Relaxed point defects in ScLu3S6 (R3)

Each is one defect in a periodic cell, named by the atoms that it adds and removes. Nearby atoms may have rearranged, and its site needn't be the most stable one. Unless it was free, the lattice is the bulk crystal's, which may come from another functional.

S in place of one Lu atom (Lu14S31Sc5, charge -5), relaxed in r2SCAN:
50
Lattice="0 -7.6804 -6.0124 9.9772 -5.7603 0 -3.3257 -9.6005 6.0124" pbc="T T T"
Sc 9.889 -13.423 -5.987
Lu 6.611 -11.498 -5.623
S 7.889 -13.437 -4.292
S 4.357 -11.773 -4.3
S 0.932 -9.455 -4.268
Lu 6.58 -15.381 -3.089
Lu 3.289 -9.695 -3.126
Lu 6.612 -7.778 -2.481
Lu -0.01 -7.65 -2.502
Lu 2.982 -13.859 -2.349
S 1.671 -16.268 -1.86
S 5.592 -13.546 -1.388
S 2.183 -11.412 -1.384
S -1.328 -9.67 -1.382
S 2.377 -7.772 -1.381
S 5.525 -17.112 -1.307
S -1.031 -13.464 -1.263
S 8.826 -11.349 -1.315
S 5.328 -9.753 -1.315
S 5.506 -5.644 -1.329
S 8.917 -7.856 -1.168
S 2.032 -3.822 -1.223
Sc 3.244 -17.038 -0.018
Sc -0.047 -11.555 0.016
Sc 6.577 -11.637 0.001
Sc 3.21 -5.686 0.043
Lu 0.137 -15.318 0.179
S 2.69 -14.474 0.168
Lu 6.656 -15.307 0.437
Lu 3.219 -9.648 0.4
Lu 0 -3.933 0.507
S 0.846 -9.627 1.287
S 7.599 -13.222 1.621
S 4.354 -19.051 1.684
S 1.281 -17.315 1.699
S -2.338 -15.51 1.706
S 4.554 -11.518 1.702
S 7.568 -9.79 1.666
S 4.28 -7.552 1.66
S 1.289 -5.811 1.657
S -2.046 -11.371 1.771
S 0.662 -13.119 1.946
S 4.623 -15.754 2.009
Lu 3.16 -13.584 2.698
Lu -3.265 -13.37 2.964
Lu 0.225 -10.898 3.44
Lu 6.684 -11.604 3.489
S 5.332 -13.548 4.678
S 2.409 -11.689 4.69
S -1.336 -9.454 4.872

S in place of one Lu atom (Lu14S31Sc5, charge -2, atomic moments summing to 0.7 μB), loosely relaxed in r2SCAN:
50
Lattice="0 -7.6804 -6.0124 9.9772 -5.7603 0 -3.3257 -9.6005 6.0124" pbc="T T T"
Sc -0.019 -7.674 -5.921
Lu 6.643 -11.492 -5.444
S 1.033 -9.422 -4.26
S 7.97 -13.436 -4.23
S 4.362 -11.712 -4.226
Lu 6.656 -15.353 -3.008
Lu 3.354 -9.603 -3.03
Lu 3.209 -13.541 -2.475
Lu 6.677 -7.643 -2.452
Lu 0.039 -7.695 -2.429
S -1.22 -9.769 -1.354
S 5.657 -13.527 -1.254
S 2.309 -11.361 -1.252
S 8.903 -11.313 -1.315
S 2.108 -3.86 -1.26
S 5.598 -17.09 -1.201
S 2.145 -15.516 -1.202
S -0.903 -13.443 -1.193
S 5.403 -9.636 -1.244
S 2.394 -7.801 -1.234
S 9.014 -7.779 -1.215
S 5.588 -5.573 -1.213
Sc 6.655 -11.468 -0.052
Sc 3.341 -17.238 0.052
Sc 0.094 -11.518 0.058
Sc 3.285 -5.722 0.066
Lu 0.038 -15.32 0.346
Lu 6.754 -15.282 0.517
Lu 0.066 -3.876 0.529
Lu 3.297 -9.633 0.572
S -1.632 -7.43 1.084
S 1.322 -17.276 1.739
S 4.777 -11.593 1.747
S -1.974 -11.513 1.72
S 1.026 -9.799 1.711
S 7.658 -9.794 1.727
S 4.379 -7.506 1.716
S 1.375 -5.753 1.673
S 4.384 -18.995 1.768
S -2.278 -15.547 1.771
S 4.382 -15.525 1.772
S 1.049 -13.304 1.777
S 7.427 -13.904 2.754
Lu -3.249 -13.401 2.971
Lu 3.353 -13.438 3.024
Lu 0.059 -11.411 3.499
Lu 6.783 -11.449 3.671
S 2.38 -11.614 4.793
S -1.174 -9.498 4.847
S 5.383 -13.447 4.896

S in place of one Lu atom (Lu14S31Sc5, charge -4, atomic moments summing to 0.7 μB), relaxed in r2SCAN:
50
Lattice="0 -7.6804 -6.0124 9.9772 -5.7603 0 -3.3257 -9.6005 6.0124" pbc="T T T"
Lu 6.6 -11.502 -5.607
S 7.9 -13.438 -4.303
S 4.333 -11.755 -4.282
S 0.942 -9.438 -4.279
Lu 6.604 -15.377 -3.069
Lu 3.286 -9.655 -3.1
Lu 3.082 -13.685 -2.458
Lu 6.604 -7.756 -2.485
Lu -0.019 -7.653 -2.506
S 1.792 -16.07 -1.872
S 5.628 -13.529 -1.371
S 2.168 -11.366 -1.352
S 5.539 -17.109 -1.3
S -1.005 -13.444 -1.264
S 8.842 -11.338 -1.316
S -1.288 -9.659 -1.328
S 5.32 -9.727 -1.299
S 2.346 -7.768 -1.34
S 5.502 -5.625 -1.32
S 2.025 -3.822 -1.263
S 8.92 -7.843 -1.196
Sc 3.274 -17.084 -0.032
S 2.658 -14.579 -0.01
Sc -0.043 -11.55 0.043
Sc 6.593 -11.614 0.011
Sc 3.217 -5.701 0.028
Sc 9.908 -5.741 0.002
Lu 0.076 -15.342 0.161
Lu 3.206 -9.635 0.447
Lu 6.666 -15.288 0.455
Lu -0.012 -3.902 0.508
S 7.619 -13.211 1.625
S 0.909 -9.771 1.561
S 4.323 -7.521 1.636
S 1.293 -5.794 1.623
S 4.323 -19.032 1.668
S 1.277 -17.304 1.679
S -2.335 -15.522 1.689
S 4.56 -11.533 1.697
S -2.089 -11.447 1.731
S 7.579 -9.779 1.676
S 0.688 -13.252 1.891
S 4.582 -15.698 1.983
Lu 3.171 -13.546 2.763
Lu 6.65 -19.171 2.94
Lu 6.707 -11.603 3.496
Lu 0.002 -11.261 3.516
S 5.317 -13.527 4.689
S 2.353 -11.663 4.687
S -1.32 -9.454 4.796

S in place of one Sc atom (Lu15S31Sc4, charge -1), loosely relaxed in r2SCAN:
50
Lattice="0 -7.6804 -6.0124 9.9772 -5.7603 0 -3.3257 -9.6005 6.0124" pbc="T T T"
Lu 6.671 -11.62 -5.412
S 7.898 -13.488 -4.203
S 4.332 -11.728 -4.235
S 1.076 -9.467 -4.219
Lu 6.648 -15.312 -2.97
Lu 3.287 -9.626 -3.008
Lu 9.955 -9.639 -2.981
Lu 0.016 -7.683 -2.624
Lu 6.589 -7.731 -2.461
Lu 3.316 -13.457 -2.418
S 5.549 -17.111 -1.188
S 2.018 -15.462 -1.215
S -0.955 -13.514 -1.23
S 2.24 -11.374 -1.188
S 8.923 -11.391 -1.185
S 5.381 -9.713 -1.224
S -1.271 -9.64 -1.187
S 8.85 -7.924 -1.214
S 2.363 -7.786 -1.216
S 5.564 -5.588 -1.246
S 2.074 -3.858 -1.179
S 5.626 -13.559 -1.141
Sc 3.309 -17.312 0.044
Sc -0.011 -11.474 0.029
Sc 6.695 -11.516 0.024
Sc 3.32 -5.766 0.029
Lu 3.335 -9.595 0.537
Lu 6.659 -15.365 0.59
Lu -0.073 -15.324 0.605
Lu 0.02 -3.767 0.578
S 4.322 -19.038 1.721
S 1.283 -17.317 1.713
S 1.046 -13.222 1.741
S 7.628 -9.742 1.75
S 1.334 -5.758 1.741
S 4.305 -15.568 1.773
S -2.311 -15.455 1.811
S 7.672 -13.233 1.768
S -1.996 -11.541 1.784
S 4.657 -11.528 1.755
S 1.003 -9.768 1.762
S 4.333 -7.495 1.767
Lu 3.34 -13.446 2.984
Lu 0.024 -7.634 2.968
Lu 6.687 -11.432 3.54
Lu 0.022 -11.534 3.566
S 6.664 -15.285 4.751
S 5.451 -13.432 4.799
S 2.395 -11.668 4.785
S -1.069 -9.363 4.756

S in place of one Sc atom (Lu15S31Sc4, charge -3), loosely relaxed in r2SCAN:
50
Lattice="0 -7.6804 -6.0124 9.9772 -5.7603 0 -3.3257 -9.6005 6.0124" pbc="T T T"
Lu 6.691 -11.619 -5.56
S 7.757 -13.583 -4.273
S 4.337 -11.735 -4.287
S 1.081 -9.467 -4.266
S 1.746 -5.813 -3.368
Lu 6.621 -15.436 -3.013
Lu 9.921 -9.66 -3.046
Lu 3.305 -9.618 -3.043
Lu -0.057 -7.68 -2.802
Lu 3.305 -13.459 -2.497
Lu 6.684 -7.715 -2.466
S -0.957 -13.532 -1.354
S 8.913 -11.459 -1.273
S 2.245 -11.396 -1.262
S -1.271 -9.67 -1.278
S 5.401 -9.728 -1.268
S 8.961 -7.889 -1.341
S 5.461 -5.618 -1.319
S 5.523 -17.188 -1.241
S 2.057 -15.415 -1.247
S 5.623 -13.601 -1.211
S 2.319 -7.891 -1.161
S 2.098 -3.788 -1.086
Sc 3.254 -17.324 0.005
Sc 6.698 -11.575 -0.024
Sc -0.01 -11.548 -0.042
Sc 3.262 -5.792 0.02
Lu -0.175 -15.44 0.418
Lu 6.644 -15.418 0.5
Lu 3.348 -9.653 0.492
Lu -0.043 -3.733 0.472
S -2.947 -15.425 1.035
S 1.014 -13.27 1.617
S 4.251 -19.046 1.693
S 1.288 -17.31 1.684
S 4.291 -15.574 1.693
S 7.673 -13.304 1.686
S -2.024 -11.621 1.656
S 4.649 -11.597 1.679
S 1.002 -9.819 1.658
S 7.61 -9.845 1.721
S 4.303 -7.548 1.739
S 1.282 -5.774 1.703
Lu 3.282 -13.462 2.952
Lu 0.016 -7.756 2.953
Lu 6.598 -11.629 3.548
Lu -0.034 -11.514 3.507
S -1.027 -9.445 4.623
S 5.284 -13.537 4.651
S 2.296 -11.65 4.727

S in place of one Sc atom (Lu15S31Sc4, charge -5), loosely relaxed in r2SCAN:
50
Lattice="0 -7.6804 -6.0124 9.9772 -5.7603 0 -3.3257 -9.6005 6.0124" pbc="T T T"
Lu 6.994 -11.95 -5.343
S 8.321 -14.317 -4.867
S 4.41 -11.699 -4.35
S 1.305 -9.449 -4.171
Lu 6.717 -15.156 -3.018
Lu 3.482 -9.603 -3.02
Lu 0.031 -3.919 -3.018
S 7.355 -12.499 -2.796
Lu -0.113 -7.665 -2.794
Lu 3.308 -13.422 -2.54
Lu 6.755 -7.706 -2.548
S 9.13 -7.686 -1.681
S 5.584 -17.15 -1.306
S 2.106 -15.424 -1.311
S -0.941 -13.524 -1.35
S 2.322 -11.346 -1.251
S 5.516 -9.668 -1.25
S 2.397 -7.777 -1.268
S 5.586 -5.646 -1.261
S -1.232 -9.673 -1.245
S 2.119 -3.756 -1.206
S 5.379 -13.741 -0.982
S -0.667 -5.483 -0.974
Sc 6.877 -11.685 -0.334
Sc 3.349 -17.352 -0.052
Sc 0.06 -11.556 -0.039
Sc 3.255 -5.7 -0.017
Lu -0.073 -15.418 0.402
Lu 6.658 -15.475 0.528
Lu 3.434 -9.578 0.472
Lu -0.254 -3.239 0.473
S 4.378 -19.069 1.6
S 7.728 -13.309 1.607
S -1.928 -11.625 1.625
S 4.644 -11.595 1.635
S 1.078 -9.773 1.629
S 1.357 -17.272 1.674
S -2.286 -15.485 1.702
S 4.274 -15.549 1.669
S 1.066 -13.283 1.654
S 7.547 -9.813 1.693
S 4.385 -7.457 1.692
S 1.327 -5.664 1.721
Lu 0.066 -7.681 2.892
Lu 3.377 -13.426 3.058
Lu 6.622 -11.573 3.427
Lu 0.035 -11.477 3.502
S -0.987 -9.385 4.594
S 5.395 -13.456 4.693
S 2.322 -11.655 4.755

S in place of one Sc atom (Lu15S31Sc4, charge -2, atomic moments summing to 0.7 μB), loosely relaxed in r2SCAN:
50
Lattice="0 -7.6804 -6.0124 9.9772 -5.7603 0 -3.3257 -9.6005 6.0124" pbc="T T T"
Lu 6.73 -11.635 -5.545
S 4.35 -11.737 -4.302
S 7.91 -13.484 -4.175
S 1.055 -9.439 -4.234
S 1.586 -5.977 -3.512
Lu 3.315 -9.632 -3.077
Lu 6.604 -15.379 -3.038
Lu 9.85 -9.648 -2.982
Lu 3.296 -13.454 -2.488
Lu -0.096 -7.883 -2.468
Lu 6.676 -7.716 -2.46
S -0.91 -13.516 -1.419
S 5.518 -17.161 -1.266
S 2.068 -15.439 -1.282
S 2.235 -11.385 -1.262
S 5.384 -9.727 -1.285
S 8.954 -7.879 -1.309
S 5.508 -5.622 -1.287
S 5.62 -13.602 -1.212
S 8.912 -11.463 -1.218
S -1.331 -9.791 -1.223
S 2.34 -7.83 -1.22
S 2.061 -3.875 -1.192
Sc 3.259 -17.34 -0.013
Sc 0.003 -11.616 0.004
Sc 6.673 -11.567 -0.023
Sc 3.295 -5.766 0.027
Lu -0.109 -15.455 0.376
Lu 6.598 -15.437 0.541
Lu 3.347 -9.647 0.471
Lu -0.031 -3.73 0.505
S -2.805 -15.088 0.824
S 4.251 -19.052 1.696
S 1.297 -17.313 1.682
S 4.257 -15.574 1.698
S 0.983 -13.317 1.661
S 7.662 -13.299 1.67
S -2.042 -11.643 1.689
S 4.63 -11.58 1.677
S 1.007 -9.843 1.652
S 7.592 -9.798 1.696
S 4.316 -7.524 1.707
S 1.3 -5.78 1.689
Lu 0.007 -7.77 2.923
Lu 3.287 -13.457 2.963
Lu 6.617 -11.576 3.507
Lu -0.045 -11.514 3.522
S 5.324 -13.496 4.645
S -1.053 -9.442 4.628
S 2.29 -11.67 4.74

S in place of one Sc atom (Lu15S31Sc4, charge -4, atomic moments summing to 0.7 μB), relaxed in r2SCAN:
50
Lattice="0 -7.6804 -6.0124 9.9772 -5.7603 0 -3.3257 -9.6005 6.0124" pbc="T T T"
Lu 6.892 -11.741 -5.453
S 8.181 -14.077 -4.911
S 4.369 -11.702 -4.354
S 1.245 -9.446 -4.256
Lu 3.429 -9.597 -3.065
Lu 6.711 -15.189 -3.047
S 7.397 -12.576 -2.985
Lu 0.025 -3.887 -2.977
Lu -0.071 -7.674 -2.826
Lu 3.312 -13.419 -2.525
Lu 6.759 -7.692 -2.493
S 9.051 -7.83 -1.376
S 5.582 -17.117 -1.318
S 2.106 -15.41 -1.286
S -0.934 -13.526 -1.338
S 2.286 -11.342 -1.271
S -1.229 -9.67 -1.272
S 5.487 -9.702 -1.293
S 2.384 -7.784 -1.298
S 5.567 -5.599 -1.308
S 2.146 -3.829 -1.232
S 5.419 -13.695 -1.012
S -0.705 -5.624 -1.035
Sc 6.846 -11.643 -0.241
Sc 3.356 -17.307 -0.029
Sc 0.04 -11.551 -0.025
Sc 3.314 -5.745 -0.04
Lu -0.081 -15.419 0.436
Lu 3.412 -9.58 0.443
Lu 6.677 -15.441 0.505
Lu -0.013 -3.629 0.543
S 4.4 -19.001 1.636
S 7.728 -13.292 1.634
S 4.686 -11.554 1.613
S 1.076 -9.788 1.646
S 1.371 -17.262 1.696
S 4.336 -15.553 1.72
S -2.312 -15.442 1.711
S 1.064 -13.264 1.66
S -1.958 -11.588 1.677
S 7.613 -9.786 1.671
S 4.377 -7.47 1.691
S 1.339 -5.737 1.702
Lu 0.049 -7.725 2.933
Lu 3.403 -13.398 3.004
Lu 6.642 -11.545 3.445
Lu 0.04 -11.478 3.526
S -0.991 -9.404 4.633
S 5.399 -13.43 4.665
S 2.349 -11.651 4.776

Lu in place of one S atom (Lu16S29Sc5, charge +1), loosely relaxed in r2SCAN:
50
Lattice="0 -7.6804 -6.0124 9.9772 -5.7603 0 -3.3257 -9.6005 6.0124" pbc="T T T"
Lu 6.627 -11.587 -5.463
S 7.96 -13.554 -4.288
S 4.27 -11.739 -4.263
S 0.969 -9.593 -4.206
Lu 6.62 -15.383 -2.974
Lu 3.348 -9.641 -2.965
Lu -0.027 -11.619 -2.661
Lu -0.009 -7.686 -2.47
Lu 3.329 -13.503 -2.44
Lu 6.62 -7.724 -2.437
S 8.785 -11.393 -1.355
S 8.999 -7.774 -1.324
S 2.055 -4.048 -1.345
S 5.584 -17.17 -1.213
S 2.013 -15.426 -1.203
S 5.653 -13.593 -1.207
S 2.195 -11.423 -1.188
S -1.23 -9.718 -1.198
S 5.386 -9.712 -1.183
S 2.309 -7.842 -1.187
S 5.527 -5.624 -1.238
Sc 3.306 -17.309 0.026
Sc 3.329 -5.785 0.007
Sc 9.941 -5.831 0.02
Sc 6.669 -11.592 0.061
Lu -0.03 -3.888 0.23
Sc 0.003 -11.503 0.347
Lu -0.006 -15.414 0.56
Lu 6.588 -15.403 0.583
Lu 3.338 -9.623 0.583
S 4.274 -19.049 1.727
S 1.279 -17.345 1.741
S -2.369 -15.576 1.69
S 4.269 -15.571 1.748
S 7.684 -13.291 1.741
S 4.352 -7.51 1.742
S 0.972 -13.322 1.807
S 4.689 -11.559 1.794
S -2.044 -11.512 1.839
S 7.747 -9.819 1.818
S 1.223 -5.741 1.794
S 1.055 -9.791 1.879
Lu 6.597 -19.25 2.907
Lu 3.306 -13.468 3.007
Lu -0.014 -7.739 3.028
Lu 6.678 -11.618 3.618
Lu -0.025 -11.554 3.674
S 5.367 -13.569 4.795
S 2.358 -11.662 4.796
S -1.135 -9.412 4.806

Lu in place of one S atom (Lu16S29Sc5, charge +3), loosely relaxed in r2SCAN:
50
Lattice="0 -7.6804 -6.0124 9.9772 -5.7603 0 -3.3257 -9.6005 6.0124" pbc="T T T"
Lu 6.607 -11.583 -5.426
S 7.966 -13.564 -4.285
S 4.237 -11.737 -4.257
S 0.947 -9.641 -4.209
Lu 6.596 -15.398 -3.003
Lu 3.361 -9.603 -2.981
Lu -0.022 -11.61 -2.669
Lu 3.351 -13.496 -2.412
Lu -0.018 -7.675 -2.442
Lu 6.636 -7.723 -2.449
S 8.74 -11.365 -1.411
S 9.051 -7.782 -1.372
S 2.052 -4.091 -1.369
S 5.602 -17.168 -1.218
S 2.009 -15.416 -1.212
S 5.699 -13.588 -1.233
S 2.142 -11.435 -1.161
S -1.212 -9.769 -1.187
S 5.367 -9.728 -1.202
S 2.298 -7.851 -1.173
S 5.546 -5.632 -1.223
Sc 3.326 -17.306 -0.005
Sc 6.628 -11.599 0.042
Sc 3.362 -5.806 0.008
Sc 9.898 -5.793 0.003
Lu -0.036 -3.915 0.126
Sc 0.005 -11.505 0.461
Lu 0.035 -15.415 0.568
Lu 6.567 -15.383 0.583
Lu 3.354 -9.62 0.578
S 4.297 -19.028 1.702
S 1.295 -17.348 1.729
S -2.327 -15.657 1.711
S 4.24 -15.557 1.729
S 7.702 -13.268 1.717
S 4.704 -11.551 1.792
S 7.782 -9.81 1.797
S 4.305 -7.507 1.765
S 1.201 -5.712 1.792
S 0.924 -13.309 1.874
S -2.025 -11.452 1.882
S 1.092 -9.832 1.934
Lu 6.63 -19.262 2.789
Lu 3.299 -13.463 3.02
Lu -0.01 -7.754 3.016
Lu 6.666 -11.63 3.614
Lu -0.036 -11.539 3.801
S 5.356 -13.56 4.807
S 2.362 -11.671 4.82
S -1.164 -9.351 4.801

Lu in place of one S atom (Lu16S29Sc5, charge +5), loosely relaxed in r2SCAN:
50
Lattice="0 -7.6804 -6.0124 9.9772 -5.7603 0 -3.3257 -9.6005 6.0124" pbc="T T T"
Lu 6.706 -11.716 -5.48
S 4.278 -11.638 -4.392
S 8.032 -13.662 -4.314
S 0.948 -6.103 -4.259
S 1.014 -9.651 -4.238
Lu 6.643 -15.464 -3.028
Lu 3.398 -9.52 -3.022
Lu 0.072 -11.617 -2.678
Lu 3.578 -13.239 -2.571
Lu -0.033 -7.738 -2.404
Lu 6.685 -7.745 -2.406
S 8.793 -11.405 -1.373
S 9.106 -7.823 -1.367
S 2.111 -4.128 -1.385
S 5.57 -5.668 -1.261
S 5.612 -17.206 -1.227
S -0.826 -13.602 -1.165
S 5.774 -13.636 -1.25
S 2.22 -11.437 -1.157
S -1.167 -9.837 -1.163
S 5.389 -9.755 -1.235
S 2.323 -7.87 -1.183
Sc 6.65 -11.604 0.003
Sc 3.387 -5.852 -0.045
Sc 0.02 -0.12 -0.008
Lu 0.032 -3.961 0.143
Sc 3.544 -17.621 0.167
Sc 0.101 -11.502 0.503
Lu 6.617 -15.468 0.564
Lu 3.41 -9.619 0.581
Lu -0.091 -15.421 0.755
S 4.254 -15.639 1.641
S 1.4 -17.342 1.653
S 7.641 -13.323 1.703
S 4.32 -19.211 1.834
S 4.729 -11.567 1.76
S 7.849 -9.875 1.803
S 4.3 -7.5 1.831
S 1.293 -5.788 1.836
S 1.054 -13.334 1.855
S -1.929 -11.46 1.919
S 1.19 -9.825 2.009
Lu -3.271 -13.498 2.838
Lu -0.153 -7.791 2.907
Lu 3.417 -13.524 2.978
Lu 6.642 -11.646 3.614
Lu 0.1 -11.601 3.826
S 5.445 -13.657 4.779
S 2.509 -11.725 4.79
S -0.929 -9.404 4.868

Lu in place of one S atom (Lu16S29Sc5, charge -1), loosely relaxed in r2SCAN:
50
Lattice="0 -7.6804 -6.0124 9.9772 -5.7603 0 -3.3257 -9.6005 6.0124" pbc="T T T"
Lu 6.627 -11.571 -5.472
S 7.974 -13.518 -4.287
S 4.297 -11.696 -4.273
S 1.025 -9.453 -4.265
Lu 6.696 -15.417 -3.052
Lu 3.369 -9.566 -3.034
Lu 0.006 -7.679 -2.469
Lu 6.657 -7.7 -2.51
Lu 3.34 -13.45 -2.439
S 5.693 -17.328 -1.251
S 5.725 -13.626 -1.317
S 8.905 -11.351 -1.275
S 2.323 -11.311 -1.279
S 5.466 -9.675 -1.268
S 5.49 -5.649 -1.264
S 2.063 -3.907 -1.254
S 2.073 -15.37 -1.187
Lu -1.701 -12.372 -1.151
S -1.192 -9.719 -1.247
S 2.336 -7.794 -1.213
S 8.996 -7.84 -1.249
Sc 3.371 -17.283 -0.012
Sc 6.653 -11.602 0.032
Sc 3.311 -5.753 0.041
Sc 0.008 -0.082 0.032
Sc 0.403 -11.063 0.293
Lu 6.577 -15.406 0.478
Lu -0.014 -15.325 0.479
Lu 3.464 -9.566 0.49
Lu -0.005 -3.878 0.499
S 4.533 -11.699 1.534
S 7.751 -13.381 1.585
S -1.936 -11.6 1.559
S 4.378 -19.054 1.692
S 1.32 -17.287 1.678
S -2.352 -15.552 1.686
S 4.317 -15.561 1.736
S 0.98 -13.191 1.699
S 4.403 -7.479 1.737
S 1.307 -5.769 1.778
S 7.776 -9.961 2.007
S 1.286 -9.615 2.07
Lu -3.298 -13.451 2.953
Lu 3.211 -13.52 2.99
Lu -0.075 -7.597 3.094
Lu 6.356 -11.956 3.273
Lu 0.032 -11.502 3.59
S -1.134 -9.443 4.747
S 5.293 -13.69 4.786
S 2.348 -11.679 4.796

Lu in place of one S atom (Lu16S29Sc5, charge +2, atomic moments summing to 0.7 μB), relaxed in r2SCAN:
50
Lattice="0 -7.6804 -6.0124 9.9772 -5.7603 0 -3.3257 -9.6005 6.0124" pbc="T T T"
Lu 6.617 -11.582 -5.441
S 7.964 -13.552 -4.281
S 4.255 -11.738 -4.261
S 0.956 -9.61 -4.2
Lu 6.6 -15.391 -2.998
Lu 3.35 -9.627 -2.973
Lu -0.031 -11.636 -2.634
Lu -0.012 -7.684 -2.451
Lu 3.349 -13.498 -2.416
Lu 6.625 -7.718 -2.442
S 8.769 -11.372 -1.371
S 2.052 -4.058 -1.357
S 9.024 -7.789 -1.339
S 5.584 -17.161 -1.219
S 2.009 -15.422 -1.213
S 5.689 -13.588 -1.22
S 2.188 -11.426 -1.182
S -1.238 -9.731 -1.208
S 5.377 -9.713 -1.199
S 2.309 -7.839 -1.183
S 5.536 -5.618 -1.234
Sc 3.311 -17.306 0.008
Sc 3.346 -5.791 0.006
Sc 9.912 -5.807 0.012
Sc 6.638 -11.587 0.054
Lu -0.02 -3.9 0.21
Sc -0.001 -11.505 0.379
Lu 0.028 -15.434 0.577
Lu 6.584 -15.398 0.585
Lu 3.342 -9.62 0.577
S 4.291 -19.033 1.716
S 1.292 -17.363 1.74
S -2.34 -15.627 1.708
S 4.256 -15.565 1.738
S 7.685 -13.276 1.731
S 0.955 -13.318 1.836
S 4.687 -11.55 1.783
S 7.761 -9.823 1.815
S 4.318 -7.506 1.75
S 1.223 -5.731 1.799
S -2.037 -11.488 1.865
S 1.082 -9.814 1.896
Lu 6.616 -19.255 2.846
Lu 3.307 -13.458 3.01
Lu -0.007 -7.764 3.005
Lu 6.646 -11.626 3.615
Lu -0.02 -11.542 3.712
S 5.357 -13.573 4.803
S 2.359 -11.667 4.809
S -1.158 -9.379 4.799

Lu in place of one S atom (Lu16S29Sc5, charge +4, atomic moments summing to 0.7 μB), loosely relaxed in r2SCAN:
50
Lattice="0 -7.6804 -6.0124 9.9772 -5.7603 0 -3.3257 -9.6005 6.0124" pbc="T T T"
Lu 6.719 -11.713 -5.491
S 4.298 -11.644 -4.386
S 8.032 -13.655 -4.316
S 0.92 -6.062 -4.273
S 1.027 -9.624 -4.231
Lu 6.655 -15.448 -3.009
Lu 3.406 -9.54 -3.008
Lu 3.567 -13.249 -2.579
Lu 0.07 -11.607 -2.638
Lu -0.023 -7.733 -2.421
Lu 6.686 -7.742 -2.4
S 2.117 -4.096 -1.359
S 8.819 -11.416 -1.335
S 9.084 -7.836 -1.319
S 5.568 -5.664 -1.258
S 5.597 -17.204 -1.226
S -0.858 -13.646 -1.18
S 5.741 -13.631 -1.231
S 2.274 -11.421 -1.184
S -1.197 -9.779 -1.183
S 5.408 -9.73 -1.214
S 2.334 -7.857 -1.199
Sc 6.661 -11.596 0.006
Sc 3.38 -5.842 -0.043
Sc 0.038 -0.129 -0.006
Sc 3.538 -17.632 0.183
Lu 0.049 -3.968 0.218
Sc 0.074 -11.539 0.388
Lu 6.63 -15.475 0.566
Lu 3.391 -9.615 0.583
Lu -0.109 -15.418 0.759
S 1.4 -17.341 1.667
S 4.27 -15.652 1.652
S 7.635 -13.325 1.707
S 4.319 -19.22 1.848
S 1.085 -13.355 1.817
S 4.715 -11.573 1.752
S 7.829 -9.872 1.819
S 4.329 -7.499 1.811
S -1.951 -11.483 1.907
S 1.301 -5.813 1.864
S 1.162 -9.807 1.956
Lu -3.278 -13.487 2.895
Lu -0.162 -7.807 2.915
Lu 3.414 -13.528 2.97
Lu 6.635 -11.636 3.601
Lu 0.111 -11.599 3.715
S 5.448 -13.66 4.77
S 2.504 -11.724 4.782
S -0.905 -9.444 4.887

Sc in place of one S atom (Lu15S29Sc6, charge +1), relaxed in r2SCAN:
50
Lattice="0 -7.6804 -6.0124 9.9772 -5.7603 0 -3.3257 -9.6005 6.0124" pbc="T T T"
Lu 6.63 -11.577 -5.464
S 7.957 -13.549 -4.288
S 4.277 -11.735 -4.253
S 0.963 -9.592 -4.199
Lu 6.615 -15.388 -2.985
Lu 3.337 -9.636 -2.961
Sc -0.011 -11.567 -2.687
Lu -0.01 -7.692 -2.467
Lu 3.324 -13.487 -2.415
Lu 6.624 -7.722 -2.433
S 8.796 -11.394 -1.337
S 9.004 -7.779 -1.319
S 2.062 -4.033 -1.328
S 5.575 -17.166 -1.217
S 2.017 -15.433 -1.2
S 5.669 -13.585 -1.208
S 2.161 -11.402 -1.212
S -1.227 -9.746 -1.237
S 5.382 -9.708 -1.176
S 2.308 -7.829 -1.179
S 5.524 -5.623 -1.233
Sc 3.308 -17.315 0.028
Sc 3.328 -5.777 0.023
Sc 9.942 -5.828 0.021
Sc 6.675 -11.584 0.068
Sc -0.012 -11.517 0.283
Lu -0.026 -3.885 0.262
Lu 0 -15.424 0.57
Lu 6.6 -15.402 0.572
Lu 3.328 -9.622 0.581
S 4.286 -19.047 1.735
S 1.284 -17.35 1.747
S -2.363 -15.585 1.698
S 4.278 -15.572 1.747
S 7.684 -13.29 1.745
S 0.982 -13.312 1.786
S 4.691 -11.554 1.796
S -2.042 -11.528 1.819
S 1.026 -9.79 1.845
S 4.326 -7.508 1.757
S 1.212 -5.703 1.838
S 7.782 -9.825 1.852
Lu 6.61 -19.256 2.917
Lu 3.304 -13.47 3.01
Lu -0.006 -7.733 3.027
Lu -0.023 -11.552 3.646
Lu 6.675 -11.61 3.62
S 5.369 -13.567 4.794
S 2.352 -11.661 4.791
S -1.133 -9.412 4.803

Sc in place of one S atom (Lu15S29Sc6, charge +3, atomic moments summing to 1.1 μB), loosely relaxed in r2SCAN:
50
Lattice="0 -7.6804 -6.0124 9.9772 -5.7603 0 -3.3257 -9.6005 6.0124" pbc="T T T"
Lu 6.611 -11.575 -5.448
S 7.969 -13.543 -4.293
S 4.256 -11.747 -4.248
S 0.958 -9.602 -4.189
Lu 6.62 -15.382 -3.002
Lu 3.348 -9.642 -2.961
Sc -0.004 -11.524 -2.659
Lu -0.003 -7.666 -2.457
Lu 3.332 -13.489 -2.393
Lu 6.653 -7.732 -2.435
S 8.781 -11.362 -1.368
S 9.046 -7.785 -1.333
S 2.051 -4.072 -1.326
S 5.589 -17.155 -1.222
S 1.969 -15.392 -1.173
S 5.699 -13.586 -1.225
S 2.156 -11.403 -1.194
S -1.22 -9.729 -1.214
S 5.394 -9.724 -1.188
S 2.312 -7.833 -1.173
S 5.525 -5.639 -1.234
Sc 3.335 -17.327 -0.002
Sc 6.663 -11.602 0.015
Sc 3.352 -5.794 0.029
Sc 9.902 -5.786 -0.001
Lu -0.026 -3.9 0.241
Sc 0.032 -11.422 0.353
Lu 6.574 -15.38 0.588
Lu 3.375 -9.588 0.564
Lu 0.055 -15.515 0.661
S 4.316 -19.034 1.7
S 1.325 -17.421 1.743
S -2.353 -15.608 1.689
S 4.242 -15.574 1.726
S 7.697 -13.268 1.748
S 4.652 -11.596 1.727
S 0.907 -13.3 1.793
S -2.01 -11.478 1.826
S 4.307 -7.503 1.786
S 1.125 -9.834 1.922
S 7.793 -9.838 1.869
S 1.183 -5.687 1.871
Lu 6.633 -19.239 2.853
Lu 3.246 -13.495 2.993
Lu 0.024 -7.795 2.984
Lu 6.517 -11.606 3.532
Lu -0.046 -11.561 3.743
S 5.339 -13.574 4.772
S 2.355 -11.67 4.788
S -1.142 -9.347 4.803
